Relaxed point defects in ZnH2C4O4 (C2/c)

Each is one defect in a periodic cell, named by the atoms that it adds and removes. Nearby atoms may have rearranged, and its site needn't be the most stable one. Unless it was free, the lattice is the bulk crystal's, which may come from another functional.

Sn in place of one C atom (C31H16O32SnZn8), loosely relaxed in r2SCAN:
88
Lattice="8.2414 -5.2958 -0.0401 8.2414 5.2958 -0.0401 -2.8073 0 10.9984" pbc="T T T"
C 9.703 1.127 0.247
H 8.725 1.592 0.22
C 9.858 -4.17 0.337
H 8.909 -3.647 0.323
C 5.758 -1.531 0.417
C 13.819 -1.51 0.399
H 4.801 -1.022 0.403
H 12.851 -1.026 0.363
C 9.868 -0.047 1.137
O 11.001 -0.619 1.195
O 2.856 -0.647 1.319
C 1.761 -0.005 1.32
O 6.829 1.993 1.329
O 7.042 -3.243 1.417
C 5.919 -2.645 1.376
C 5.733 2.633 1.355
O 8.874 -0.465 1.814
O 4.95 -2.967 2.129
O 0.803 -0.316 2.107
O 4.772 2.318 2.131
Zn 11.554 -1.804 2.634
Zn 7.455 0.627 2.556
Zn 7.557 -4.567 2.728
Zn 3.481 -1.834 2.735
O 10.395 2.095 3.123
O 10.089 -2.933 3.345
O 14.269 -0.281 3.341
O 6.042 -0.404 3.36
C 9.417 2.29 3.911
O 12.176 -0.598 4.044
C 13.259 0.061 4.046
O 8.409 1.528 3.984
O 3.991 -0.585 4.179
C 5.127 -0.017 4.165
C 9.278 -2.774 4.287
O 8.255 -3.592 4.414
C 9.414 3.493 4.77
H 6.015 -3.456 4.914
H 2.104 -1.254 4.926
C 5.115 -4.054 4.974
C 5.41 1.105 5.096
H 6.415 1.512 5.051
H 7.332 3.398 5.142
C 9.42 -1.659 5.229
H 10.393 -1.183 5.269
C 8.262 3.934 5.264
C 12.398 1.577 5.803
H 7.405 -1.629 5.881
C 8.392 -1.178 5.934
H 11.482 1.001 5.869
C 4.488 1.583 5.937
H 3.494 1.137 5.982
Sn 0.079 0.425 6.399
O 5.395 -1.911 6.724
O 1.811 1.111 6.685
C 4.32 -2.584 6.787
O 5.783 3.404 6.784
C 8.544 -0.021 6.851
O 9.649 0.601 6.859
C 4.716 2.719 6.874
O 3.394 -2.32 7.619
O 7.568 0.306 7.594
O 7.025 -4.396 7.658
O 3.836 3.01 7.748
Zn 6.131 -0.864 8.203
Zn 10.175 1.879 8.259
Zn 2.274 1.959 8.301
Zn 6.041 4.704 8.293
O 8.698 3.052 8.789
O 8.939 -2.305 8.897
O 4.729 0.292 8.882
O 12.726 0.4 8.902
C 7.938 -2.644 9.604
O 6.833 -2.015 9.593
C 7.754 2.769 9.604
C 3.786 0.011 9.686
C 11.813 0.093 9.717
O 2.717 0.691 9.744
O 6.689 3.451 9.674
O 10.712 0.734 9.764
C 7.905 1.606 10.514
H 4.899 -1.644 10.618
C 3.941 -1.137 10.612
C 12.012 -1.049 10.643
H 0.762 0.979 10.597
H 8.874 1.122 10.551
C -0.186 1.504 10.579
H 4.748 3.777 10.688

Sn in place of one C atom (C31H16O32SnZn8, charge +2), loosely relaxed in r2SCAN:
88
Lattice="8.2414 -5.2958 -0.0401 8.2414 5.2958 -0.0401 -2.8073 0 10.9984" pbc="T T T"
H 13.145 -1.066 0.334
C 5.862 3.72 0.391
C 5.599 -1.298 0.487
C 10.088 1.35 0.604
C 1.846 0.514 0.699
O 8.773 -4.503 0.834
Sn 8.806 -2.326 0.769
H 5.035 -0.432 0.817
H 9.326 2.088 0.821
O 6.42 -3.434 1.07
C 5.504 -2.525 1.294
O 11.171 -0.623 1.315
O 2.326 -0.486 1.286
C 6.001 2.584 1.345
O 7.137 2.036 1.441
C 10.213 0.2 1.516
O 4.987 2.212 2.016
O 4.587 -2.726 2.113
Zn 7.498 -4.598 2.423
O 9.329 -0.035 2.4
Zn 11.787 -1.969 2.623
Zn 3.205 -1.453 2.703
Zn 7.685 0.9 2.946
O 10.19 -2.996 3.086
O 14.376 -0.419 3.129
O 10.067 2.641 3.273
O 6.173 -0.237 3.422
O 8.133 -3.387 3.824
C 9.252 -2.791 3.934
O 4.022 -0.376 4.045
C 13.463 -0.154 3.996
O 12.41 -0.847 4.074
C 5.184 0.127 4.141
C 9.279 2.765 4.262
O 8.273 2.01 4.429
C 13.608 0.968 4.943
H 6.314 -3.802 5.013
C 9.447 -1.807 5.018
H 10.429 -1.353 5.093
C 5.345 1.19 5.151
C 1.265 -1.442 5.266
H 2.243 -0.974 5.302
H 6.327 1.631 5.275
H 11.638 0.809 5.681
C 12.583 1.34 5.718
H 7.465 -1.866 5.757
C 8.453 -1.425 5.83
H 3.324 1.187 5.78
C 4.308 1.631 5.871
H 7.514 3.833 5.884
C 0.244 -0.982 5.99
C 4.471 -2.851 6.731
O 5.555 -2.197 6.735
C 4.489 2.726 6.846
O 5.6 3.341 6.804
C 8.644 -0.375 6.863
C 0.398 0.149 6.922
O 9.785 0.194 6.91
O 1.482 0.804 6.886
O 3.517 -2.582 7.537
O 7.693 -0.059 7.642
O -0.552 0.426 7.721
O 3.564 3.036 7.663
Zn 10.221 1.692 8.017
Zn 6.164 -1.113 8.218
Zn 6.346 4.453 8.175
Zn 2.055 2.002 8.31
O 8.827 2.797 8.71
O 13.01 0.196 8.751
O 4.789 0.116 8.875
O 8.72 -2.478 9.091
C 12.212 -0.079 9.642
C 3.747 -0.005 9.588
C 7.901 2.559 9.555
O 6.87 3.287 9.637
O 6.572 -2.495 9.661
O 2.853 0.879 9.705
C 7.819 -2.981 9.829
O 11.147 0.764 9.78
H 4.058 -2.127 9.994
H 8.771 0.67 10.28
C 3.564 -1.242 10.389
C 8.033 1.433 10.5
H 5.006 3.544 10.592
C 4.07 4.089 10.595
H 11.19 1.118 10.723
C -0.144 1.368 10.895
H 0.908 1.127 10.968

Sn in place of one C atom (C31H16O32SnZn8, charge +4), loosely relaxed in r2SCAN:
88
Lattice="8.2414 -5.2958 -0.0401 8.2414 5.2958 -0.0401 -2.8073 0 10.9984" pbc="T T T"
H 12.914 -1.094 0.348
C 9.745 0.942 0.392
H 8.823 1.515 0.419
C 5.618 3.669 0.385
C 5.89 -1.194 0.604
H 4.929 -0.692 0.612
O 10.785 -1.059 1.149
C 9.801 -0.288 1.205
O 6.935 1.994 1.383
C 5.802 2.561 1.361
O 2.669 -0.583 1.48
C 6.088 -2.246 1.593
O 7.332 -2.591 1.926
H 8.073 -1.748 1.904
C 1.596 -0.55 1.919
O 8.75 -0.564 1.95
O 5.145 -2.903 2.081
O 4.844 2.219 2.123
O 0.491 -0.525 2.328
Zn 11.594 -2.024 2.695
Zn 7.572 0.824 2.79
Zn 7.448 -4.331 3.066
O 14.221 -0.226 3.2
O 10.101 -3.059 3.404
O 6.179 -0.392 3.445
O 10.274 2.342 3.391
Zn 3.872 -2.43 3.49
O 12.131 -0.577 3.911
C 13.217 0.061 3.934
O 4.068 -0.646 4.128
C 5.159 0.009 4.092
O 8.224 2.012 4.183
C 9.33 2.613 4.218
C 9.295 -2.778 4.349
O 8.259 -3.501 4.564
C 5.089 -4.062 4.901
C 5.256 1.245 4.886
H 6.201 1.776 4.871
H 6.055 -3.562 4.978
C 9.482 -1.596 5.206
H 10.458 -1.126 5.243
C 1.277 -1.592 5.257
H 2.254 -1.121 5.316
H 11.374 1.136 5.688
H 3.318 1.156 5.737
C 12.333 1.649 5.67
C 4.267 1.677 5.675
H 7.455 -1.545 5.765
C 8.429 -1.076 5.849
H 7.521 3.697 5.906
C 0.264 -1.151 6.017
O 5.366 -1.837 6.533
O 5.624 3.436 6.495
C 4.524 2.795 6.587
C 4.338 -2.554 6.709
C 8.547 0.099 6.739
O 9.642 0.738 6.736
C 0.49 -0.071 6.979
O 1.533 0.564 7.083
O 7.57 0.421 7.491
O 3.702 3.096 7.513
O 3.546 -2.406 7.687
O -0.582 0.183 7.805
Zn 6.049 -0.663 7.94
Zn 10.23 1.853 8.195
Zn 6.081 4.12 8.21
Zn 2.356 2.005 8.277
O 8.994 -2.179 8.533
C 7.97 -2.852 8.748
O 4.678 0.386 8.786
O 6.793 -2.304 8.947
O 13.081 0.209 8.971
C -0.298 0.947 9.03
O 8.819 2.892 9.008
O 10.911 0.511 9.488
H 0.619 0.556 9.471
C 11.949 -0.155 9.598
C 3.805 0.169 9.682
C 7.843 2.526 9.73
O 6.736 3.171 9.736
O 2.746 0.86 9.779
Sn 6.189 -3.968 10.359
C 3.803 3.994 10.543
H 4.964 -1.415 10.647
H 8.884 0.774 10.562
C 7.954 1.332 10.607
H 4.735 3.438 10.563
C 4.013 -0.894 10.688

Sn in place of one C atom (C31H16O32SnZn8, charge -2), loosely relaxed in r2SCAN:
88
Lattice="8.2414 -5.2958 -0.0401 8.2414 5.2958 -0.0401 -2.8073 0 10.9984" pbc="T T T"
C 5.629 -1.457 0.228
H 4.681 -0.936 0.227
C 9.891 -4.013 0.387
C 9.83 0.956 0.421
H 8.86 1.434 0.361
H 9.001 -3.402 0.466
H 12.901 -1.206 0.469
C 5.605 3.564 0.481
O 6.89 -3.216 1.15
C 5.793 -2.573 1.179
O 2.824 -0.569 1.312
C 1.751 0.114 1.313
O 6.835 1.724 1.3
C 9.975 -0.171 1.361
C 5.793 2.444 1.419
O 11.121 -0.698 1.496
O 4.856 -2.863 1.989
O 8.953 -0.581 2.005
O 0.76 -0.198 2.054
O 4.923 2.237 2.325
Zn 7.548 -4.34 2.598
Zn 3.4 -1.794 2.734
Zn 7.499 0.515 2.694
Zn 11.819 -1.81 2.959
O 14.334 -0.151 3.172
O 10.283 2.209 3.189
O 10.297 -2.914 3.45
O 6.022 -0.443 3.466
O 8.132 -3.043 3.945
O 8.312 1.619 4.041
C 9.297 2.424 3.975
C 9.294 -2.533 4.134
O 3.92 -0.571 4.164
C 5.073 -0.05 4.228
C 13.548 0.085 4.16
O 12.523 -0.663 4.339
H 5.946 -3.232 4.619
C 9.236 3.64 4.796
H 1.883 -1.037 4.903
C 5.555 -4.102 5.143
C 9.426 -1.441 5.109
C 5.312 1.034 5.21
H 7.224 3.341 5.193
H 10.423 -1.046 5.273
H 6.336 1.372 5.321
C 8.067 4.009 5.329
H 7.39 -1.337 5.677
C 8.392 -0.939 5.798
H 3.288 1.243 5.787
C 4.316 1.586 5.913
Sn 7.682 -4.622 6.144
C 4.51 -3.828 6.108
H 11.984 0.727 6.236
O 1.292 1.345 6.259
O 5.55 -1.846 6.709
C 8.581 0.117 6.811
C 4.538 -2.68 6.875
O 9.705 0.703 6.86
C 4.519 2.664 6.925
O 5.656 3.22 7.012
O 7.621 0.417 7.598
O 3.539 2.984 7.667
O 3.625 -2.351 7.774
Zn 1.908 1.846 7.943
Zn 6.157 -0.768 8.147
O -0.876 0.572 8.114
Zn 10.417 1.837 8.295
Zn 6.199 4.482 8.465
O 8.867 -2.243 8.824
O 4.726 0.408 8.817
O 8.869 2.869 9.007
O 12.89 0.223 9.095
O 2.561 0.602 9.346
C 3.688 0.035 9.451
C 7.891 -2.556 9.57
O 6.823 -1.865 9.643
O 10.77 0.482 9.716
C 11.879 -0.143 9.752
C 7.898 2.538 9.754
O 6.791 3.16 9.79
H 4.753 -1.631 10.409
C 3.809 -1.101 10.399
H 0.651 0.949 10.384
C -0.23 1.565 10.507
H 4.725 3.45 10.642
H 9.005 0.895 10.715
C 8.042 1.386 10.675
C 3.772 3.965 10.664

Sn in place of one C atom (C31H16O32SnZn8, charge -1, atomic moments summing to 0.6 μB), loosely relaxed in r2SCAN:
88
Lattice="8.2414 -5.2958 -0.0401 8.2414 5.2958 -0.0401 -2.8073 0 10.9984" pbc="T T T"
C 5.644 -1.445 0.24
H 4.69 -0.933 0.235
C 9.898 -4.017 0.384
C 9.814 0.968 0.422
H 8.84 1.439 0.36
H 9.001 -3.414 0.457
H 12.896 -1.196 0.467
C 5.603 3.579 0.483
O 6.918 -3.193 1.168
C 5.814 -2.562 1.195
O 2.837 -0.564 1.31
C 1.757 0.107 1.308
O 6.841 1.742 1.304
C 9.963 -0.166 1.359
C 5.794 2.454 1.418
O 11.109 -0.695 1.473
O 4.878 -2.859 2
O 8.95 -0.577 2.015
O 0.763 -0.22 2.038
O 4.918 2.234 2.316
Zn 7.553 -4.37 2.575
Zn 3.411 -1.793 2.719
Zn 7.495 0.52 2.681
Zn 11.789 -1.827 2.914
O 14.303 -0.145 3.156
O 10.322 2.198 3.224
O 10.273 -2.94 3.428
O 6.031 -0.451 3.469
O 8.139 -3.169 4.034
O 8.325 1.622 4.03
C 9.306 2.426 3.963
C 13.515 0.07 4.142
C 9.292 -2.603 4.152
O 3.937 -0.599 4.182
C 5.082 -0.055 4.227
O 12.493 -0.68 4.318
H 5.974 -3.252 4.679
C 9.21 3.673 4.745
H 1.857 -1.004 4.873
C 5.534 -4.134 5.143
C 9.428 -1.49 5.112
H 7.168 3.403 5.075
C 5.322 1.041 5.197
C 8.023 4.055 5.214
H 10.432 -1.108 5.266
H 6.344 1.39 5.292
H 7.392 -1.325 5.645
C 8.4 -0.945 5.768
H 3.305 1.232 5.805
C 4.331 1.584 5.913
C 4.536 -3.888 6.131
Sn -0.523 0.647 6.19
H 12.003 0.675 6.269
O 1.303 1.348 6.319
O 5.567 -1.912 6.809
C 8.595 0.121 6.771
O 9.718 0.71 6.813
C 4.556 -2.7 6.94
C 4.541 2.673 6.913
O 5.679 3.229 6.991
O 7.642 0.416 7.565
O 3.565 3.006 7.655
O 3.606 -2.42 7.763
Zn 1.946 1.886 7.994
O -0.965 0.625 8.069
Zn 6.199 -0.723 8.204
Zn 10.342 1.797 8.32
Zn 6.171 4.483 8.472
O 8.862 -2.223 8.823
O 4.715 0.4 8.79
O 12.835 0.214 9.032
O 8.845 2.882 8.993
O 2.574 0.63 9.384
C 3.696 0.051 9.469
C 7.9 -2.541 9.585
O 6.825 -1.859 9.658
C 11.857 -0.137 9.744
O 10.748 0.49 9.738
C 7.883 2.561 9.76
O 6.78 3.189 9.802
H 4.779 -1.599 10.441
C 3.829 -1.077 10.425
H 0.676 0.975 10.407
C -0.214 1.581 10.521
H 8.994 0.929 10.735
C 8.028 1.413 10.686
H 4.73 3.48 10.653
C 3.772 3.988 10.674

Sn in place of one C atom (C31H16O32SnZn8, charge +1, atomic moments summing to 0.6 μB), loosely relaxed in r2SCAN:
88
Lattice="8.2414 -5.2958 -0.0401 8.2414 5.2958 -0.0401 -2.8073 0 10.9984" pbc="T T T"
H 14.118 1.22 0.061
C 5.314 -1.505 0.263
H 13.183 -1.15 0.292
H 4.71 -0.622 0.436
C 5.906 3.651 0.356
Sn 8.366 -1.936 0.629
C 10.174 1.33 0.62
O 8.601 -4.124 0.742
C 1.648 0.752 0.738
H 9.405 2.063 0.824
O 6.055 -3.617 1.026
C 5.17 -2.564 1.164
C 6.055 2.527 1.318
O 11.288 -0.6 1.381
O 7.193 1.978 1.422
O 1.881 -0.253 1.48
C 10.328 0.215 1.573
O 5.043 2.166 2
O 4.358 -2.652 2.119
Zn 7.519 -4.541 2.356
O 9.472 0.027 2.5
Zn 11.822 -2.039 2.604
Zn 3.108 -1.239 2.599
Zn 7.768 0.918 2.969
O 10.24 -3.036 3.12
O 14.491 -0.453 3.09
O 9.991 2.81 3.225
O 6.218 -0.194 3.432
O 8.116 -3.293 3.738
C 9.265 -2.755 3.885
O 4.028 -0.242 3.944
C 13.585 -0.243 3.979
O 12.564 -0.979 4.071
C 5.209 0.19 4.112
C 9.257 2.87 4.255
O 8.292 2.065 4.455
C 13.711 0.872 4.938
H 6.394 -3.859 4.988
C 9.444 -1.766 4.966
H 10.437 -1.344 5.077
C 5.378 1.202 5.176
C 1.256 -1.353 5.271
H 2.225 -0.864 5.273
H 6.365 1.629 5.314
H 7.445 -1.79 5.653
H 11.763 0.645 5.722
C 12.695 1.2 5.743
C 8.44 -1.371 5.756
H 3.362 1.193 5.825
C 4.353 1.617 5.927
C 0.259 -0.932 6.048
H 7.542 3.856 5.979
C 4.546 -2.974 6.741
O 5.65 -2.352 6.806
C 8.644 -0.355 6.816
O 9.791 0.19 6.878
O 1.493 0.861 6.939
C 4.542 2.682 6.937
O 5.668 3.27 6.934
C 0.421 0.187 6.99
O 3.536 -2.656 7.448
O 7.694 -0.053 7.604
O 3.601 3.002 7.733
O -0.513 0.436 7.816
Zn 10.317 1.565 8.12
Zn 6.174 -1.104 8.191
Zn 6.378 4.459 8.281
Zn 2.09 1.974 8.431
O 8.86 2.713 8.66
O 4.718 0.026 8.793
O 13.084 0.228 8.795
O 8.786 -2.429 9.196
C 3.711 -0.16 9.557
C 12.198 -0.09 9.619
C 7.984 2.524 9.566
O 11.129 0.65 9.738
O 6.988 3.294 9.708
H 3.876 -2.311 9.754
O 6.674 -2.21 9.819
O 2.843 0.751 9.75
C 7.859 -2.853 9.955
C 3.525 -1.424 10.288
H 8.88 0.655 10.318
C 8.123 1.405 10.518
H 5.059 3.545 10.577
C 4.103 4.057 10.569
C -0.212 1.397 10.927
H 0.792 1 10.975

Sn in place of one C atom (C31H16O32SnZn8, charge +3, atomic moments summing to 0.6 μB), loosely relaxed in r2SCAN:
88
Lattice="8.2414 -5.2958 -0.0401 8.2414 5.2958 -0.0401 -2.8073 0 10.9984" pbc="T T T"
C 13.962 -1.544 0.249
H 12.963 -1.117 0.199
C 5.668 -1.466 0.522
C 10.039 1.508 0.558
H 5.07 -0.612 0.825
C 1.985 0.326 0.761
Sn 8.716 -2.273 0.929
H 9.348 2.284 0.86
O 9.043 -4.521 1.061
O 11.104 -0.505 1.227
C 5.865 2.622 1.249
O 6.722 -3.417 1.336
O 2.547 -0.621 1.337
C 5.664 -2.655 1.391
C 10.143 0.319 1.422
O 7.001 2.086 1.361
O 4.835 2.266 1.91
O 4.705 -2.917 2.148
O 9.219 0.06 2.263
Zn 11.785 -1.794 2.61
Zn 7.646 -4.695 2.663
Zn 3.369 -1.658 2.831
Zn 7.602 0.995 2.874
O 10.184 -2.836 3.058
O 14.418 -0.439 3.236
O 10.132 2.555 3.341
O 6.146 -0.197 3.379
C 9.352 -2.783 4.041
O 12.365 -0.683 4.039
C 13.483 -0.093 4.046
O 8.341 -3.553 4.065
O 4.051 -0.447 4.119
C 5.181 0.135 4.146
O 8.199 2.096 4.341
C 9.273 2.764 4.257
C 5.412 -4.296 5.066
C 9.519 -1.752 5.079
H 10.437 -1.176 5.062
C 5.341 1.242 5.115
H 6.397 -3.861 5.187
H 6.304 1.738 5.16
C 1.253 -1.444 5.268
H 2.24 -0.999 5.329
H 11.623 0.991 5.597
C 12.602 1.436 5.732
H 7.483 3.878 5.846
C 8.535 -1.452 5.938
H 3.375 1.138 5.888
C 4.336 1.64 5.903
H 7.605 -2.008 5.962
C 0.224 -0.966 5.972
C 4.498 -2.798 6.792
O 9.718 0.41 6.765
C 4.522 2.764 6.848
O 5.59 3.445 6.755
O 5.64 -2.271 6.926
C 8.678 -0.318 6.883
C 0.387 0.169 6.903
O 1.504 0.763 6.909
O 3.498 -2.453 7.51
O -0.585 0.515 7.655
O 3.63 3.036 7.72
O 7.793 -0.09 7.766
Zn 10.083 1.947 7.819
Zn 6.22 4.634 8.12
Zn 6.271 -1.137 8.341
Zn 2.212 1.884 8.304
O 8.713 2.973 8.641
O 12.955 0.409 8.835
O 4.879 0.043 9.01
O 8.898 -2.603 9.186
C 7.794 2.748 9.497
C 3.796 -0.153 9.635
C 12.078 0.039 9.615
O 10.953 0.792 9.639
O 6.804 3.528 9.629
O 2.834 0.662 9.684
C 7.939 -3.121 9.807
O 6.76 -2.561 9.805
H 4.15 -2.282 10.026
H 8.496 0.749 10.049
C 3.634 -1.406 10.42
H 0.831 0.423 10.374
H 10.376 0.533 10.385
C 7.889 1.578 10.392
C -0.085 0.944 10.63
H 4.91 3.706 10.59
C 3.941 4.194 10.556

Al in place of one C atom (AlC31H16O32Zn8, charge -1), loosely relaxed in r2SCAN:
88
Lattice="8.2414 -5.2958 -0.0401 8.2414 5.2958 -0.0401 -2.8073 0 10.9984" pbc="T T T"
C 9.836 -4.202 0.33
H 12.896 -1.003 0.331
C 9.725 1.138 0.274
H 8.755 1.62 0.258
H 8.935 -3.606 0.399
C 13.857 -1.499 0.376
C 5.766 -1.525 0.467
H 4.82 -0.995 0.477
O 10.994 -0.643 1.215
C 9.88 -0.032 1.173
O 2.817 -0.691 1.322
C 1.727 -0.037 1.311
O 6.836 2.008 1.345
C 5.739 2.649 1.341
C 5.919 -2.629 1.443
O 7.041 -3.227 1.511
O 8.89 -0.407 1.879
O 0.763 -0.329 2.095
O 4.76 2.331 2.095
O 4.935 -2.942 2.181
Zn 7.496 0.711 2.638
Zn 11.528 -1.834 2.671
Zn 7.574 -4.573 2.834
Zn 3.444 -1.827 2.794
O 10.34 2.15 3.216
O 14.231 -0.294 3.304
O 10.082 -2.972 3.4
O 6.061 -0.347 3.368
C 9.375 2.399 4.023
O 12.163 -0.627 4.067
C 13.253 0.026 4.057
O 8.348 1.649 4.077
O 4.003 -0.546 4.166
C 5.134 0.028 4.167
C 9.29 -2.832 4.369
O 8.244 -3.618 4.487
C 9.409 3.594 4.872
C 5.128 -4.11 5.008
H 6.068 -3.576 5.016
H 2.128 -1.202 5.007
C 5.39 1.143 5.11
H 6.375 1.598 5.069
H 7.38 3.569 5.187
C 9.444 -1.726 5.317
H 10.436 -1.3 5.406
C 8.288 4.142 5.362
H 7.398 -1.603 5.84
H 11.431 1.067 5.788
C 12.381 1.588 5.77
C 8.393 -1.182 5.938
H 3.464 1.106 6.013
C 4.457 1.562 5.973
Al 0.141 0.579 6.288
O 1.698 1.172 6.56
O 5.394 -1.908 6.68
C 4.323 -2.585 6.761
O 5.74 3.367 6.833
C 8.549 -0.037 6.854
O 9.658 0.581 6.869
C 4.672 2.692 6.927
O 7.217 -4.445 7.44
O 3.423 -2.337 7.624
O 7.575 0.296 7.602
O 3.779 2.961 7.795
Zn 6.135 -0.895 8.17
Zn 2.189 1.847 8.209
Zn 10.208 1.853 8.247
Zn 6.232 4.766 8.178
O 8.774 3.03 8.832
O 8.941 -2.343 8.936
O 4.735 0.244 8.888
O 12.833 0.363 8.882
O 6.802 -2.082 9.545
C 7.902 -2.725 9.555
C 7.797 2.761 9.609
O 6.741 3.457 9.638
C 3.767 -0.043 9.663
C 11.904 0.07 9.682
O 2.684 0.611 9.678
O 10.802 0.719 9.728
H 0.639 0.776 10.404
H 8.889 1.094 10.545
C -0.26 1.376 10.472
C 7.925 1.591 10.522
H 4.869 -1.706 10.587
C 3.923 -1.176 10.611
C 12.064 -1.07 10.619
H 4.791 3.74 10.671

Al in place of one C atom (AlC31H16O32Zn8, charge +1), loosely relaxed in r2SCAN:
88
Lattice="8.2414 -5.2958 -0.0401 8.2414 5.2958 -0.0401 -2.8073 0 10.9984" pbc="T T T"
H 8.959 1.821 0.249
C 9.779 -4.204 0.305
H 8.811 -3.717 0.259
C 9.906 1.29 0.25
C 14.125 -1.41 0.416
H 13.195 -0.856 0.365
C 5.736 -1.396 0.54
H 4.817 -0.822 0.582
O 11.095 -0.533 1.169
C 10.001 0.111 1.173
O 6.89 -3.296 1.323
O 2.777 -0.693 1.262
C 1.687 -0.041 1.29
C 5.815 -2.621 1.372
C 5.936 2.743 1.4
O 7.033 2.118 1.477
O 9.007 -0.219 1.885
O 4.827 -2.961 2.099
O 0.736 -0.348 2.075
O 4.901 2.432 2.069
Zn 11.622 -1.776 2.601
Zn 7.5 -4.561 2.664
Zn 3.356 -1.84 2.728
Zn 7.489 0.703 2.72
O 10.146 -2.914 3.189
O 5.952 -0.309 3.374
O 14.281 -0.29 3.396
O 10.179 2.325 3.361
C 9.213 -2.715 4.033
O 12.157 -0.534 4.026
O 8.168 -3.432 4.1
C 4.987 0.006 4.147
C 13.268 0.07 4.074
O 3.894 -0.644 4.168
O 8.213 1.715 4.208
C 9.207 2.513 4.156
C 5.131 -4.059 5.044
C 9.324 -1.608 5.006
H 6.108 -3.594 5.134
H 10.264 -1.072 5.054
C 5.122 1.15 5.073
H 6.108 1.596 5.119
C 9.17 3.634 5.112
H 1.758 -0.949 5.191
H 11.342 1.175 5.517
H 7.09 3.303 5.456
H 7.341 -1.753 5.747
C 12.292 1.673 5.665
C 8.299 -1.25 5.787
H 3.133 1.132 5.832
C 4.105 1.613 5.812
C 7.983 3.831 5.759
O 5.41 3.386 6.618
C 4.07 -2.507 6.666
C 8.46 -0.149 6.749
C 4.304 2.755 6.736
O 9.606 0.411 6.774
O 5.088 -1.837 6.884
O -0.347 -0.732 6.916
O 2.93 -2.318 7.33
Al 1.419 -1.151 7.451
O 7.517 0.229 7.51
O 2.109 0.344 7.475
O 3.442 3.1 7.595
Zn 6.169 4.466 7.989
Zn 10.329 1.381 8.202
Zn 6.03 -0.759 8.285
Zn 2.175 1.89 8.467
O 9.095 2.941 8.726
O 8.82 -2.337 8.843
O 13.102 0.303 8.797
O 4.811 0.474 9.111
O 6.704 -2.083 9.525
C 8.041 2.773 9.523
O 7.038 3.504 9.469
C 7.837 -2.661 9.583
C 12.212 0.02 9.665
O 11.124 0.688 9.727
C 3.881 0.242 9.964
O 2.905 1.027 10.121
H 9.064 1.103 10.531
C 8.132 1.654 10.472
C -0.252 1.521 10.59
H 0.728 1.059 10.663
H 5.045 3.671 10.698
C 4.112 4.218 10.672
H 4.877 -1.562 10.754
C 3.958 -0.988 10.788

Al in place of one C atom (AlC31H16O32Zn8, charge +3), loosely relaxed in r2SCAN:
88
Lattice="8.2414 -5.2958 -0.0401 8.2414 5.2958 -0.0401 -2.8073 0 10.9984" pbc="T T T"
H 9.894 -3.537 0.273
C 5.717 -1.491 0.312
C 13.972 -1.496 0.332
H 4.744 -1.016 0.334
H 13.023 -0.975 0.256
C 9.86 1.26 0.434
H 8.972 1.872 0.553
O 7.069 -3.245 1.161
C 5.951 -2.637 1.195
O 11.034 -0.623 1.227
C 9.944 0.027 1.27
O 6.909 2.006 1.342
C 5.816 2.649 1.327
O 2.884 -0.424 1.829
C 1.726 -0.353 1.939
O 5.04 -3.045 2.007
O 0.563 -0.336 2.027
O 8.969 -0.312 2.006
O 4.829 2.356 2.066
Zn 11.561 -1.871 2.618
Zn 7.486 0.735 2.698
Zn 7.32 -4.263 2.765
Zn 3.722 -2.234 3.067
O 10.112 -2.998 3.29
O 14.268 -0.286 3.276
O 10.195 2.386 3.292
O 6.073 -0.426 3.387
C 9.21 -2.686 4.132
O 12.201 -0.635 4.058
C 13.308 -0.043 4.067
O 8.179 1.918 4.119
C 9.242 2.586 4.136
O 8.125 -3.361 4.227
C 5.17 -0.193 4.244
O 4.172 -0.982 4.411
H 6.04 1.696 4.933
C 9.383 -1.538 5.044
H 10.344 -1.041 5.034
C 5.208 1.017 5.079
C 13.512 1.049 5.103
C 9.369 3.675 5.148
H 6.243 -3.749 5.174
H 2.093 -1.133 5.29
H 7.43 -1.596 5.841
C 8.395 -1.103 5.833
H 11.515 1.035 5.846
H 7.358 3.533 5.766
C 12.509 1.49 5.91
C 8.305 4.05 5.873
C 4.235 1.299 5.954
H 3.395 0.636 6.122
O 5.289 3.319 6.484
C 8.56 0.052 6.744
C 4.261 2.579 6.676
O 9.697 0.639 6.756
C 4.441 -2.618 6.877
O 5.561 -2.048 6.886
C 0.167 -0.179 6.92
Zn 13.53 -0.202 7.023
O 1.186 0.485 7.095
O 3.305 2.973 7.408
O 7.6 0.44 7.475
O 3.444 -2.274 7.577
O -0.952 0.017 7.648
Zn 10.213 1.879 8.122
Zn 6.123 -0.613 8.173
Zn 1.936 1.932 8.32
O 8.692 -2.254 8.747
O 4.599 0.441 8.785
O 13.38 0.17 8.98
O 8.943 3.066 8.956
Al -1.285 0.076 9.423
O 11.205 0.614 9.378
C 7.731 -2.511 9.554
O 6.71 -1.757 9.619
C 12.207 -0.046 9.642
C 3.687 0.122 9.614
O 2.583 0.748 9.698
C 8.057 2.846 9.826
O 7.165 3.757 10.091
C 7.722 -3.728 10.401
H 4.866 -1.506 10.526
C 3.891 -1.029 10.528
H 8.898 0.947 10.468
C 8.04 1.601 10.595
C 3.999 4.161 10.655
H 0.487 1.281 10.755
H 4.926 3.61 10.751
